Relaxed structures from a DFT study of N on O's site in a stack of monoclinic ZrO2(010) between TiN(001) electrodes with 5.5 more O per nm²

They can include metastable forms and reference structures, such as a clean host or a free molecule. Learned potentials proposed many of the starting structures, and made any amorphous part.

A periodic cell (N61O123Ti60Zr56), relaxed in r2SCAN:
300
Lattice="10.6607 0 0 3.6445 10.1684 0 0.5174 -0.2549 30.6042" pbc="T T T"
Ti 5.794 7.719 0.024
N 11.194 2.275 0.136
N 11.917 6.409 0.14
Ti 9.83 6.668 0.065
N 6.085 9.861 0.122
N 8.899 0.441 0.205
N 4.802 1.324 0.166
N 7.175 3.049 0.174
N 3.012 3.903 0.2
N 5.373 5.634 0.193
N 7.809 7.254 0.238
N 3.639 8.163 0.192
N 10.185 8.963 0.235
N 9.521 4.711 0.26
Ti 11.283 2.167 2.134
N 0.324 0.104 2.237
Ti 8.937 0.519 2.211
N 6.839 0.935 2.209
Ti 4.752 1.36 2.2
N 2.689 1.78 2.219
N 9.218 2.606 2.226
Ti 7.157 3.03 2.228
N 5.072 3.478 2.179
Ti 2.993 3.838 2.237
N 11.609 4.303 2.173
N 7.453 5.155 2.233
N 3.324 6.042 2.178
Ti 11.928 6.434 2.238
N 9.859 6.832 2.216
N 5.722 7.732 2.195
Ti 3.648 8.207 2.213
N 12.237 8.553 2.189
N 8.107 9.401 2.183
Ti 6.019 9.906 2.201
Ti 9.534 4.671 2.254
Ti 5.38 5.591 2.258
Ti 7.792 7.268 2.28
Ti 10.181 9.005 2.271
N 8.904 0.512 4.345
N 4.758 1.357 4.331
N 11.288 2.201 4.341
N 7.151 3.047 4.339
Ti 5.077 3.467 4.329
N 3.006 3.903 4.321
Ti 11.603 4.315 4.301
Ti 7.459 5.149 4.35
N 5.39 5.599 4.343
Ti 3.323 6.038 4.29
N 11.919 6.434 4.325
Ti 9.848 6.832 4.341
Ti 5.704 7.731 4.311
N 3.642 8.152 4.343
Ti 12.239 8.562 4.345
N 10.163 8.978 4.333
Ti 8.094 9.42 4.328
N 6.023 9.832 4.321
Ti 0.309 0.105 4.383
Ti 6.837 0.945 4.362
Ti 2.681 1.773 4.378
Ti 9.228 2.614 4.382
N 9.532 4.729 4.359
N 7.776 7.281 4.356
Ti 8.913 0.522 6.45
Ti 4.757 1.353 6.438
Ti 7.145 3.067 6.445
Ti 2.982 3.932 6.377
N 11.595 4.331 6.408
N 3.32 6.046 6.449
Ti 11.936 6.418 6.423
Ti 7.728 7.27 6.421
Ti 3.659 8.11 6.443
Ti 10.145 8.976 6.392
Ti 6.012 9.804 6.437
N 0.3 0.087 6.51
N 6.829 0.935 6.496
N 2.69 1.786 6.521
Ti 11.295 2.25 6.519
N 9.226 2.624 6.53
N 5.066 3.464 6.476
Ti 9.569 4.704 6.474
N 7.465 5.157 6.479
Ti 5.362 5.616 6.454
N 9.828 6.848 6.481
N 5.696 7.71 6.483
N 12.228 8.57 6.477
N 8.087 9.396 6.463
N 2.909 4.225 8.395
N 5.417 5.526 8.427
N 11.871 6.54 8.423
N 10.157 8.948 8.442
N 4.764 1.352 8.487
N 11.301 2.177 8.532
N 7.129 3.042 8.513
N 7.747 7.279 8.542
N 6.022 9.793 8.486
N 8.879 0.509 8.563
N 9.587 4.701 8.556
Ti 9.8 6.836 8.639
N 3.639 8.166 8.564
Ti 6.838 0.987 8.675
Ti 2.663 1.649 8.702
Ti 5.024 3.437 8.708
Ti 12.123 8.562 8.656
Ti 8.173 9.352 8.681
Ti 0.241 0.06 8.762
Ti 9.252 2.646 8.759
Ti 7.395 5.15 8.766
Ti 3.4 6.215 8.972
Ti 5.755 7.785 8.967
Ti 11.745 4.599 9.186
N 3.1 3.457 9.544
O 2.272 5.652 10.435
O 4.599 6.35 10.538
O 10.003 6.462 10.492
O 8.454 9.449 10.459
O 10.686 0.289 10.628
O 6.958 1.008 10.595
O 7.535 5.09 10.552
O 11.94 8.603 10.565
O 2.449 1.346 10.682
O 9.128 2.494 10.706
O 5.29 3.495 10.658
O 5.998 8.48 10.69
O 11.144 3.944 10.83
Zr 8.772 0.259 11.46
Zr 9.228 4.612 11.517
Zr 3.66 4.547 11.562
Zr 3.46 -0.071 11.704
Zr 11.446 2.081 11.796
Zr 6.279 2.385 12.027
Zr 10.811 7.477 12.072
Zr 5.337 7.286 12.208
O 4.707 1.229 12.723
O 2.376 3.502 12.839
O 10.02 1.102 12.921
O 3.786 6.105 12.938
O 9.247 6.145 12.889
O 7.705 3.607 13.007
O 12.2 8.831 13.072
O 2.036 0.983 13.218
O 7.455 1.045 13.184
O 10.359 3.578 13.175
O 5.004 3.68 13.214
O 6.837 8.685 13.18
O 9.592 8.658 13.173
O 11.806 6.256 13.317
O 4.236 8.604 13.254
O 6.528 6.168 13.364
Zr 8.161 7.327 14.144
Zr 3.571 2.307 14.154
Zr 8.953 2.315 14.191
Zr 13.405 7.41 14.163
Zr 6.291 4.579 14.646
Zr 11.588 4.592 14.578
Zr 10.78 9.647 14.613
Zr 5.413 9.621 14.668
O 3.475 0.593 15.323
O 8.778 0.613 15.395
O 2.607 5.672 15.354
O 7.976 5.669 15.387
O 2.145 3.179 15.62
O 4.809 3.189 15.696
O 7.49 3.177 15.707
O 10.161 3.208 15.708
O 3.96 8.283 15.744
O 9.314 8.279 15.695
O 11.97 8.271 15.705
O 6.643 8.27 15.759
O 0.805 0.614 16.033
O 6.123 0.617 15.986
O 5.306 5.684 16.043
O 10.636 5.682 16.008
Zr 3.591 4.599 16.759
Zr 8.933 4.582 16.799
Zr 8.078 9.661 16.765
Zr 13.401 9.681 16.794
Zr 6.207 2.293 17.215
Zr 11.551 2.31 17.212
Zr 5.375 7.391 17.242
Zr 10.706 7.384 17.219
O 4.505 1.209 17.928
O 3.662 6.298 17.94
O 9.005 6.301 17.941
O 9.851 1.229 17.951
O 2.324 3.681 18.224
O 4.995 3.685 18.342
O 7.655 3.682 18.27
O 10.329 3.697 18.343
O 6.814 8.775 18.282
O 9.48 8.777 18.332
O 12.139 8.77 18.261
O 4.146 8.78 18.359
O 1.835 1.219 18.667
O 7.162 1.212 18.665
O 6.32 6.296 18.686
O 11.651 6.3 18.673
Zr 3.552 2.298 19.375
Zr 8.882 2.301 19.39
Zr 8.038 7.382 19.39
Zr 13.372 7.385 19.389
Zr 6.26 4.579 19.834
Zr 11.588 4.59 19.83
Zr 5.411 9.673 19.838
Zr 10.736 9.67 19.83
O 3.494 0.58 20.532
O 8.813 0.581 20.535
O 2.664 5.655 20.525
O 7.995 5.652 20.529
O 2.152 3.195 20.929
O 4.816 3.186 20.88
O 10.139 3.196 20.877
O 3.971 8.271 20.889
O 6.633 8.272 20.946
O 9.3 8.273 20.878
O 11.965 8.273 20.933
O 7.483 3.196 20.967
O 0.8 0.59 21.272
O 6.157 0.572 21.293
O 5.329 5.652 21.306
O 10.648 5.658 21.296
Zr 3.595 4.574 21.998
Zr 8.92 4.575 22.015
Zr 8.062 9.659 21.999
Zr 13.402 9.67 21.992
Zr 6.203 2.31 22.438
Zr 11.526 2.326 22.426
Zr 5.36 7.379 22.447
Zr 10.684 7.389 22.424
O 4.5 1.203 23.147
O 3.632 6.292 23.149
O 8.952 6.308 23.145
O 9.816 1.214 23.187
O 2.316 3.708 23.487
O 7.666 3.697 23.546
O 10.323 3.707 23.539
O 4.105 8.76 23.527
O 6.778 8.757 23.486
O 9.445 8.767 23.534
O 12.107 8.782 23.467
O 4.992 3.685 23.558
O 1.833 1.217 23.806
O 7.168 1.25 23.883
O 6.276 6.284 23.933
O 11.638 6.3 23.88
Zr 3.527 2.295 24.579
Zr 8.899 2.316 24.642
Zr 7.983 7.352 24.603
Zr 13.319 7.357 24.584
Zr 5.317 9.715 25.017
Zr 10.687 9.703 24.976
Zr 6.277 4.552 25.107
Zr 11.604 4.611 25.081
O 3.339 0.604 25.736
O 7.928 5.708 25.833
O 8.643 0.689 25.884
O 2.625 5.673 25.873
O 4.824 3.123 26.084
O 2.184 3.16 26.139
O 10.207 3.276 26.06
O 3.849 8.29 26.05
O 9.21 8.276 26.089
O 11.896 8.368 26.089
O 6.497 8.329 26.188
O 5.886 0.532 26.342
O 11.246 0.666 26.307
O 7.517 3.229 26.314
O 10.579 5.828 26.416
O 5.206 5.59 26.479
Zr 7.902 9.643 27.194
Zr 13.316 9.66 27.237
Zr 3.603 4.413 27.287
Zr 9.071 4.672 27.279
Zr 5.121 7.328 27.527
Zr 6.197 2.119 27.561
Zr 11.543 2.254 27.631
Zr 10.591 7.632 27.591
O 4.414 1.114 28.381
O 4.207 8.931 28.461
O 10.012 3.312 28.588
O 2.032 3.796 28.63
O 12.242 8.394 28.648
O 2.054 0.835 28.684
O 7.409 0.977 28.709
O 10.185 0.975 28.692
O 5.242 3.506 28.71
O 3.876 5.999 28.665
O 9.136 8.779 28.672
O 7.746 4.829 28.768
O 10.11 6.163 28.819
O 6.562 7.619 28.808
Ti 0.73 -0.111 29.962
Ti 3.342 1.234 30.052
Ti 9.759 2.393 30.25
Ti 7.349 0.775 30.502
Ti 12.265 4.025 30.518
Ti 7.919 4.894 30.527
Ti 5.479 3.348 30.593
Ti 3.853 5.907 30.575
Ti 12.647 8.321 30.566
Ti 8.778 9.016 30.562

A periodic cell (N61O123Ti60Zr56), relaxed in r2SCAN:
300
Lattice="10.6607 0 0 3.6445 10.1684 0 0.5174 -0.2549 30.6042" pbc="T T T"
Ti 5.791 7.696 0.02
N 11.196 2.249 0.126
N 11.916 6.393 0.131
Ti 9.832 6.659 0.06
N 6.081 9.847 0.116
N 8.896 0.425 0.199
N 4.799 1.306 0.162
N 7.171 3.031 0.167
N 3.014 3.88 0.199
N 5.374 5.614 0.188
N 7.806 7.235 0.239
N 3.639 8.138 0.19
N 10.182 8.941 0.231
N 9.529 4.695 0.256
Ti 11.284 2.146 2.123
N 0.321 0.079 2.222
Ti 8.933 0.5 2.2
N 6.839 0.915 2.202
Ti 4.749 1.343 2.202
N 2.686 1.763 2.219
N 9.218 2.584 2.219
Ti 7.157 3.014 2.226
N 5.067 3.461 2.18
Ti 2.997 3.816 2.203
N 11.613 4.278 2.163
Ti 9.524 4.65 2.247
N 7.455 5.134 2.228
N 3.323 6.009 2.175
Ti 11.93 6.405 2.243
N 9.858 6.812 2.215
N 5.72 7.708 2.19
Ti 3.645 8.188 2.207
N 12.235 8.532 2.181
N 8.104 9.379 2.176
Ti 6.016 9.873 2.191
Ti 5.379 5.571 2.252
Ti 7.794 7.243 2.277
Ti 10.179 8.986 2.263
N 8.906 0.489 4.331
N 4.758 1.336 4.319
N 11.288 2.17 4.33
N 7.149 3.025 4.334
Ti 5.063 3.453 4.33
Ti 11.62 4.271 4.296
N 9.532 4.709 4.347
Ti 7.448 5.123 4.35
N 5.388 5.571 4.347
Ti 3.328 5.999 4.289
N 11.917 6.411 4.327
Ti 9.845 6.812 4.349
N 7.769 7.257 4.346
Ti 5.697 7.7 4.303
N 3.639 8.124 4.336
Ti 12.241 8.542 4.331
N 10.161 8.959 4.318
Ti 8.087 9.399 4.321
N 6.02 9.809 4.312
Ti 0.314 0.079 4.365
Ti 6.836 0.924 4.357
Ti 2.68 1.752 4.368
Ti 9.233 2.593 4.377
N 3.009 3.872 4.366
N 11.574 4.292 6.336
Ti 8.926 0.496 6.429
Ti 4.759 1.322 6.407
Ti 7.164 3.041 6.425
N 3.316 6.035 6.404
Ti 11.943 6.414 6.405
Ti 7.708 7.249 6.4
Ti 3.653 8.079 6.441
Ti 10.145 8.975 6.369
Ti 6.004 9.756 6.416
N 0.301 0.05 6.486
N 6.84 0.914 6.482
N 2.694 1.722 6.478
Ti 11.303 2.208 6.519
N 9.243 2.598 6.52
N 5.086 3.424 6.47
Ti 9.585 4.674 6.461
N 7.459 5.138 6.478
Ti 5.339 5.584 6.48
N 9.817 6.845 6.483
N 5.685 7.669 6.486
N 12.225 8.563 6.459
N 8.082 9.367 6.453
Ti 2.958 3.916 6.58
N 2.469 4.55 8.4
N 5.37 5.472 8.443
N 11.844 6.663 8.433
N 10.146 8.968 8.437
N 4.792 1.295 8.494
N 11.312 2.055 8.505
N 7.2 3.008 8.505
N 9.564 4.72 8.535
Ti 9.747 6.917 8.535
N 6.019 9.736 8.468
N 8.898 0.503 8.57
Ti 6.845 0.935 8.64
N 3.202 3.46 8.636
N 7.728 7.26 8.562
N 3.626 8.147 8.572
Ti 2.678 1.568 8.67
Ti 9.265 2.597 8.717
Ti 5.176 3.341 8.695
Ti 12.118 8.589 8.652
Ti 8.149 9.355 8.669
Ti 0.246 0.053 8.77
Ti 7.425 5.136 8.755
Ti 5.754 7.754 8.967
Ti 3.371 6.242 9.068
Ti 11.458 4.92 9.369
O 10.154 6.32 10.463
O 8.442 9.439 10.463
O 6.947 1.033 10.589
O 2.498 1.503 10.643
O 5.044 3.442 10.644
O 7.525 4.995 10.558
O 2.296 5.643 10.588
O 4.636 6.369 10.592
O 11.923 8.62 10.573
O 10.713 0.277 10.655
O 9.163 2.454 10.726
O 5.988 8.524 10.689
O 11.159 3.899 10.874
Zr 8.763 0.281 11.455
Zr 9.207 4.572 11.562
Zr 3.455 -0.018 11.668
Zr 3.663 4.661 11.729
Zr 11.412 2.06 11.791
Zr 6.268 2.412 11.986
Zr 10.831 7.464 12.064
Zr 5.373 7.356 12.228
O 4.708 1.255 12.711
O 9.999 1.091 12.944
O 2.383 3.564 12.929
O 9.251 6.166 12.858
O 7.709 3.613 12.996
O 3.878 6.129 13.06
O 12.199 8.836 13.082
O 2.037 1.009 13.197
O 7.424 1.072 13.179
O 10.352 3.571 13.203
O 5.038 3.696 13.223
O 6.857 8.738 13.168
O 9.608 8.658 13.163
O 11.834 6.262 13.322
O 4.232 8.636 13.27
O 6.562 6.199 13.352
Zr 8.175 7.357 14.134
Zr 3.59 2.322 14.171
Zr 8.943 2.319 14.206
Zr 13.396 7.452 14.206
Zr 11.603 4.59 14.592
Zr 10.773 9.662 14.606
Zr 6.302 4.616 14.655
Zr 5.414 9.656 14.672
O 3.471 0.617 15.326
O 8.766 0.626 15.406
O 2.6 5.696 15.382
O 7.993 5.692 15.377
O 2.154 3.191 15.646
O 4.813 3.215 15.699
O 7.49 3.204 15.706
O 10.163 3.219 15.721
O 9.319 8.302 15.691
O 11.971 8.289 15.71
O 3.961 8.309 15.76
O 6.643 8.294 15.751
O 0.802 0.639 16.034
O 6.116 0.64 15.978
O 5.314 5.708 16.047
O 10.638 5.698 16.01
Zr 3.595 4.618 16.774
Zr 8.94 4.598 16.802
Zr 8.082 9.676 16.77
Zr 13.4 9.705 16.811
Zr 6.21 2.309 17.218
Zr 11.555 2.33 17.227
Zr 5.38 7.414 17.25
Zr 10.709 7.394 17.225
O 4.508 1.224 17.928
O 9.008 6.317 17.942
O 9.855 1.246 17.962
O 3.673 6.316 17.951
O 2.329 3.699 18.237
O 4.999 3.699 18.344
O 7.659 3.696 18.27
O 10.331 3.716 18.349
O 6.817 8.789 18.281
O 9.481 8.793 18.329
O 12.142 8.783 18.266
O 4.149 8.8 18.365
O 1.84 1.232 18.67
O 7.165 1.224 18.663
O 6.325 6.311 18.687
O 11.655 6.313 18.675
Zr 3.555 2.31 19.383
Zr 8.881 2.317 19.398
Zr 8.04 7.395 19.395
Zr 13.375 7.399 19.398
Zr 6.262 4.594 19.839
Zr 11.591 4.604 19.839
Zr 5.413 9.687 19.847
Zr 10.737 9.684 19.835
O 3.497 0.591 20.535
O 8.813 0.594 20.538
O 2.665 5.668 20.531
O 7.998 5.663 20.53
O 2.154 3.206 20.933
O 4.819 3.198 20.881
O 10.141 3.208 20.881
O 3.973 8.282 20.893
O 6.635 8.283 20.946
O 9.303 8.284 20.878
O 11.966 8.285 20.935
O 7.484 3.208 20.967
O 0.799 0.602 21.273
O 6.157 0.584 21.293
O 5.33 5.663 21.306
O 10.649 5.67 21.298
Zr 3.598 4.583 22.004
Zr 8.922 4.585 22.022
Zr 8.065 9.667 22.005
Zr 13.403 9.68 21.998
Zr 6.206 2.319 22.442
Zr 11.528 2.335 22.432
Zr 10.686 7.398 22.43
Zr 5.362 7.387 22.453
O 4.503 1.211 23.147
O 8.953 6.317 23.147
O 9.817 1.222 23.189
O 3.635 6.299 23.151
O 2.317 3.715 23.489
O 7.668 3.703 23.546
O 10.323 3.715 23.54
O 4.105 8.768 23.528
O 6.78 8.762 23.486
O 9.445 8.776 23.533
O 12.108 8.788 23.469
O 4.993 3.693 23.557
O 1.834 1.223 23.806
O 7.169 1.256 23.882
O 6.277 6.289 23.934
O 11.638 6.305 23.88
Zr 3.527 2.3 24.582
Zr 8.899 2.322 24.648
Zr 7.982 7.357 24.609
Zr 13.318 7.36 24.589
Zr 5.315 9.72 25.021
Zr 10.687 9.708 24.98
Zr 6.278 4.556 25.111
Zr 11.607 4.617 25.086
O 3.339 0.607 25.733
O 7.928 5.711 25.835
O 8.644 0.69 25.884
O 2.625 5.674 25.873
O 3.847 8.292 26.05
O 4.828 3.121 26.083
O 2.186 3.16 26.139
O 10.212 3.278 26.059
O 9.211 8.282 26.088
O 11.893 8.371 26.089
O 6.496 8.333 26.189
O 5.884 0.537 26.34
O 11.245 0.666 26.307
O 7.521 3.23 26.31
O 10.579 5.832 26.416
O 5.203 5.589 26.476
Zr 7.901 9.65 27.196
Zr 13.314 9.657 27.241
Zr 3.605 4.404 27.295
Zr 9.074 4.67 27.283
Zr 5.118 7.324 27.527
Zr 6.202 2.121 27.564
Zr 11.547 2.252 27.636
Zr 10.588 7.632 27.593
O 4.416 1.12 28.377
O 4.205 8.923 28.462
O 10.008 3.301 28.584
O 2.034 3.786 28.631
O 12.243 8.382 28.644
O 2.06 0.819 28.675
O 7.41 0.96 28.701
O 10.188 0.969 28.692
O 5.244 3.505 28.706
O 3.874 5.99 28.662
O 9.128 8.774 28.671
O 7.745 4.814 28.766
O 10.102 6.158 28.816
O 6.561 7.595 28.807
Ti 0.734 -0.122 29.967
Ti 3.336 1.227 30.049
Ti 9.758 2.368 30.244
Ti 7.346 0.755 30.495
Ti 12.247 4.021 30.531
Ti 7.92 4.877 30.526
Ti 5.488 3.323 30.596
Ti 3.849 5.886 30.572
Ti 12.649 8.295 30.569
Ti 8.771 9.003 30.564

A periodic cell (N60O124Ti60Zr56), relaxed in r2SCAN:
300
Lattice="10.6607 0 0 3.6445 10.1684 0 0.5174 -0.2549 30.6042" pbc="T T T"
Ti 5.813 7.714 0.019
N 11.221 2.268 0.136
Ti 9.855 6.665 0.065
N 6.104 9.852 0.122
N 8.918 0.431 0.206
N 4.821 1.322 0.162
N 7.198 3.045 0.173
N 3.033 3.906 0.206
N 5.394 5.631 0.2
N 11.937 6.407 0.151
N 7.826 7.249 0.244
N 3.662 8.153 0.203
N 10.207 8.953 0.236
N 9.544 4.709 0.268
Ti 11.305 2.163 2.135
N 0.346 0.096 2.234
Ti 8.959 0.515 2.207
N 6.862 0.934 2.204
Ti 4.777 1.359 2.195
N 2.712 1.774 2.212
N 9.244 2.603 2.226
Ti 7.186 3.035 2.227
N 5.097 3.478 2.181
Ti 3.016 3.837 2.239
N 11.633 4.297 2.181
N 7.478 5.151 2.239
N 3.348 6.032 2.189
N 9.882 6.828 2.226
N 5.742 7.722 2.207
Ti 3.668 8.194 2.222
N 12.261 8.547 2.196
N 8.128 9.396 2.178
Ti 6.04 9.893 2.199
Ti 9.563 4.668 2.26
Ti 5.395 5.59 2.262
Ti 11.954 6.431 2.251
Ti 7.813 7.256 2.286
Ti 10.206 8.994 2.27
N 8.931 0.509 4.333
N 4.785 1.356 4.315
N 11.317 2.192 4.334
N 7.178 3.049 4.333
Ti 5.096 3.468 4.326
N 3.033 3.894 4.336
Ti 11.644 4.31 4.31
Ti 3.341 6.015 4.308
N 11.943 6.431 4.349
N 7.797 7.279 4.349
Ti 5.722 7.717 4.336
N 10.185 8.98 4.319
Ti 8.111 9.422 4.316
N 6.041 9.827 4.316
Ti 0.333 0.095 4.372
Ti 6.863 0.944 4.354
Ti 2.706 1.768 4.365
Ti 9.264 2.616 4.391
N 9.561 4.732 4.367
Ti 7.479 5.151 4.359
N 5.414 5.591 4.364
Ti 9.874 6.832 4.365
N 3.661 8.143 4.353
Ti 12.262 8.561 4.357
Ti 8.954 0.534 6.426
Ti 4.788 1.346 6.412
Ti 7.197 3.07 6.425
Ti 3.001 3.921 6.426
N 11.652 4.317 6.443
Ti 11.989 6.391 6.447
Ti 7.733 7.281 6.399
Ti 3.667 8.098 6.447
Ti 10.164 9.018 6.361
N 8.1 9.405 6.445
Ti 6.025 9.805 6.416
N 0.322 0.07 6.485
N 6.864 0.949 6.475
N 2.717 1.749 6.478
Ti 11.324 2.239 6.5
N 9.271 2.628 6.53
N 5.122 3.451 6.466
Ti 9.626 4.689 6.486
N 7.498 5.166 6.476
Ti 5.365 5.599 6.516
N 3.333 6.006 6.5
N 9.849 6.876 6.486
N 5.706 7.7 6.528
N 12.243 8.588 6.471
N 3.181 3.578 8.428
N 10.144 9.024 8.431
N 4.818 1.335 8.464
N 11.32 2.084 8.52
N 7.196 3.054 8.502
N 9.59 4.733 8.546
N 5.463 5.499 8.457
N 11.891 6.665 8.459
Ti 9.753 6.995 8.506
N 7.762 7.306 8.55
N 6.033 9.809 8.477
N 8.912 0.545 8.562
Ti 6.85 0.978 8.625
N 3.621 8.203 8.607
Ti 12.135 8.671 8.623
Ti 2.636 1.641 8.652
Ti 9.325 2.595 8.695
Ti 5.197 3.411 8.665
Ti 8.17 9.424 8.667
Ti 0.269 0.068 8.812
Ti 7.459 5.161 8.762
Ti 5.802 7.771 8.823
Ti 3.203 6.431 9.23
O 2.675 4.44 9.413
Ti 11.375 5.062 9.503
O 10.078 6.347 10.412
O 11.869 8.703 10.543
O 8.392 9.525 10.459
O 6.945 1.102 10.562
O 2.469 1.61 10.626
O 4.917 3.42 10.588
O 7.485 5.007 10.563
O 4.487 6.264 10.631
O 5.955 8.416 10.633
O 10.729 0.264 10.673
O 9.238 2.435 10.733
O 12.691 6.095 10.837
O 11.13 3.997 10.979
Zr 8.729 0.303 11.461
Zr 3.315 -0.039 11.612
Zr 9.12 4.539 11.607
Zr 3.474 4.644 11.65
Zr 11.352 2.095 11.807
Zr 6.141 2.377 11.969
Zr 10.94 7.381 12.019
Zr 5.331 7.284 12.21
O 4.618 1.212 12.681
O 9.256 6.13 12.831
O 9.963 1.078 12.956
O 2.277 3.539 12.955
O 7.629 3.566 12.967
O 3.82 6.074 13.054
O 9.65 8.582 13.125
O 6.839 8.708 13.125
O 12.224 8.792 13.07
O 1.983 0.974 13.172
O 7.37 1.034 13.154
O 10.273 3.546 13.241
O 4.933 3.691 13.171
O 6.546 6.164 13.32
O 4.232 8.58 13.266
O 11.786 6.237 13.427
Zr 8.177 7.335 14.083
Zr 3.532 2.299 14.152
Zr 8.879 2.284 14.217
Zr 13.391 7.397 14.22
Zr 11.562 4.547 14.62
Zr 6.251 4.59 14.622
Zr 10.751 9.601 14.573
Zr 5.392 9.619 14.659
O 3.445 0.587 15.301
O 7.974 5.652 15.33
O 8.735 0.59 15.396
O 2.575 5.652 15.415
O 2.122 3.146 15.659
O 4.782 3.184 15.667
O 7.44 3.181 15.688
O 10.116 3.178 15.739
O 6.623 8.265 15.735
O 9.294 8.265 15.663
O 11.95 8.256 15.715
O 3.943 8.277 15.762
O 0.78 0.603 16.03
O 6.095 0.596 15.96
O 5.297 5.677 16.037
O 10.609 5.657 16.041
Zr 8.059 9.646 16.744
Zr 3.578 4.579 16.779
Zr 8.897 4.582 16.79
Zr 13.374 9.676 16.802
Zr 6.184 2.267 17.199
Zr 11.523 2.296 17.228
Zr 5.362 7.387 17.242
Zr 10.687 7.368 17.222
O 4.474 1.197 17.905
O 8.972 6.3 17.931
O 9.826 1.213 17.96
O 3.66 6.284 17.955
O 2.305 3.672 18.243
O 4.982 3.663 18.335
O 7.633 3.668 18.26
O 6.795 8.763 18.271
O 9.46 8.77 18.319
O 12.122 8.758 18.268
O 10.304 3.688 18.356
O 4.13 8.771 18.363
O 1.815 1.207 18.675
O 7.139 1.2 18.658
O 6.305 6.286 18.685
O 11.631 6.292 18.68
Zr 3.537 2.282 19.377
Zr 8.86 2.298 19.393
Zr 8.02 7.376 19.389
Zr 13.359 7.373 19.395
Zr 6.245 4.569 19.83
Zr 11.572 4.576 19.835
Zr 5.394 9.661 19.842
Zr 10.722 9.659 19.827
O 3.486 0.565 20.527
O 8.796 0.574 20.535
O 2.648 5.645 20.532
O 7.984 5.64 20.523
O 2.14 3.182 20.935
O 4.803 3.177 20.876
O 10.124 3.185 20.884
O 3.957 8.261 20.893
O 6.621 8.261 20.945
O 9.289 8.264 20.873
O 11.952 8.265 20.936
O 7.468 3.188 20.963
O 0.79 0.579 21.277
O 6.146 0.563 21.293
O 5.318 5.642 21.305
O 10.636 5.648 21.301
Zr 3.584 4.565 22
Zr 8.908 4.57 22.017
Zr 8.053 9.649 22
Zr 13.389 9.664 21.994
Zr 6.193 2.3 22.439
Zr 11.516 2.317 22.432
Zr 10.676 7.379 22.427
Zr 5.35 7.368 22.451
O 4.489 1.196 23.144
O 8.941 6.303 23.145
O 9.806 1.206 23.188
O 3.624 6.283 23.153
O 2.308 3.701 23.492
O 7.658 3.69 23.545
O 10.315 3.7 23.543
O 6.77 8.748 23.485
O 4.096 8.752 23.531
O 9.437 8.76 23.534
O 12.1 8.774 23.47
O 4.985 3.676 23.559
O 1.826 1.211 23.812
O 7.159 1.244 23.885
O 6.269 6.276 23.935
O 11.631 6.293 23.884
Zr 3.522 2.287 24.584
Zr 8.893 2.311 24.645
Zr 7.976 7.346 24.608
Zr 13.313 7.351 24.59
Zr 5.313 9.707 25.02
Zr 10.682 9.695 24.978
Zr 6.273 4.545 25.109
Zr 11.602 4.604 25.085
O 3.339 0.594 25.737
O 7.924 5.7 25.833
O 8.642 0.681 25.882
O 2.621 5.667 25.878
O 4.825 3.116 26.087
O 2.186 3.154 26.143
O 10.209 3.264 26.063
O 3.845 8.284 26.056
O 9.206 8.269 26.091
O 11.893 8.364 26.092
O 6.494 8.322 26.189
O 5.884 0.523 26.345
O 11.248 0.658 26.313
O 7.519 3.223 26.316
O 10.572 5.821 26.419
O 5.203 5.587 26.479
Zr 7.9 9.636 27.203
Zr 13.316 9.66 27.243
Zr 3.608 4.407 27.291
Zr 9.071 4.66 27.279
Zr 5.119 7.324 27.531
Zr 6.199 2.109 27.566
Zr 11.551 2.247 27.638
Zr 10.59 7.629 27.594
O 4.421 1.112 28.381
O 4.206 8.923 28.469
O 10.023 3.311 28.593
O 2.045 3.788 28.636
O 12.25 8.384 28.648
O 2.066 0.822 28.683
O 7.423 0.967 28.704
O 10.195 0.973 28.696
O 5.256 3.503 28.713
O 3.886 5.991 28.673
O 9.144 8.775 28.675
O 7.76 4.833 28.774
O 10.132 6.159 28.828
O 6.569 7.612 28.807
Ti 0.745 -0.114 29.967
Ti 3.352 1.229 30.058
Ti 9.776 2.394 30.257
Ti 7.37 0.771 30.5
Ti 12.284 4.02 30.526
Ti 7.939 4.894 30.535
Ti 5.501 3.34 30.598
Ti 3.874 5.899 30.583
Ti 12.665 8.311 30.56
Ti 8.795 9.014 30.576
